Relaxed structures from a DFT study of gaseous PH(NHMe)2; name: bis(methylamino)phosphine

They can include metastable forms and fragments. An ion may have rearranged or come apart. Learned potentials proposed many of the starting structures.

The neutral form of PH(NHMe)2 (2 C, 9 H, 2 N and 1 P atoms, singlet), relaxed in ωB97X-D3(BJ):
14
pbc="F F F"
P -0.386 1.541 0.475
H 0.276 1.748 -0.764
C -1.32 -0.603 -1.077
N -1.556 0.492 -0.152
H -2.231 -0.828 -1.654
H -0.539 -0.303 -1.793
H -0.986 -1.535 -0.585
H -2.378 0.389 0.423
C 1.675 -0.358 0.57
N 0.895 0.698 1.191
H 1.195 -1.352 0.619
H 2.669 -0.435 1.041
H 1.83 -0.111 -0.492
H 0.856 0.657 2.198

The cation of PH(NHMe)2 (2 C, 9 H, 2 N and 1 P atoms, charge +1, doublet), relaxed in ωB97X-D3(BJ):
14
pbc="F F F"
P -0.746 1.281 0.314
H -0.05 2.507 0.453
C 0.511 -0.046 -1.755
N -0.66 0.628 -1.165
H 0.705 0.371 -2.753
H 0.343 -1.129 -1.837
H 1.391 0.135 -1.124
H -1.492 0.684 -1.738
C -0.105 -1.118 1.493
N 0.04 0.338 1.387
H -0.592 -1.383 2.442
H -0.715 -1.486 0.659
H 0.888 -1.589 1.448
H 0.481 0.805 2.173

The neutral form of P(NHMe)2 (2 C, 8 H, 2 N and 1 P atoms, doublet), relaxed in ωB97X-D3(BJ):
13
pbc="F F F"
P -0.263 -0.506 -1.643
C -1.661 0.422 0.58
N -1.231 -0.69 -0.26
H -0.842 1.152 0.645
H -1.888 0.071 1.6
H -2.55 0.942 0.18
H -1.914 -1.428 -0.351
C 1.788 -0.179 0.212
N 1.038 0.323 -0.935
H 2.269 0.652 0.752
H 1.09 -0.675 0.9
H 2.565 -0.912 -0.072
H 1.599 0.826 -1.607

The cation of P(NHMe)2 (2 C, 8 H, 2 N and 1 P atoms, charge +1, singlet), relaxed in ωB97X-D3(BJ):
13
pbc="F F F"
P 0.397 0.646 1.125
C -2.075 -0.198 0.134
N -1.202 0.443 1.129
H -1.796 -1.254 0.003
H -3.111 -0.154 0.488
H -2.013 0.333 -0.829
H -1.665 0.821 1.949
C 2.313 -0.042 -0.637
N 0.888 -0.015 -0.256
H 2.909 0.44 0.15
H 2.456 0.504 -1.58
H 2.647 -1.083 -0.753
H 0.252 -0.44 -0.922

The anion of P(NHMe)2 (2 C, 8 H, 2 N and 1 P atoms, charge -1, singlet), relaxed in ωB97X-D3(BJ):
13
pbc="F F F"
P -0.27 -0.532 -1.676
C -1.693 0.826 0.285
N -1.441 -0.454 -0.345
H -0.818 1.256 0.824
H -2.528 0.766 1.015
H -1.971 1.553 -0.498
H -1.305 -1.176 0.352
C 1.772 -0.672 0.203
N 1.233 0.048 -0.933
H 2.772 -0.287 0.495
H 1.131 -0.641 1.114
H 1.878 -1.735 -0.074
H 1.239 1.046 -0.762
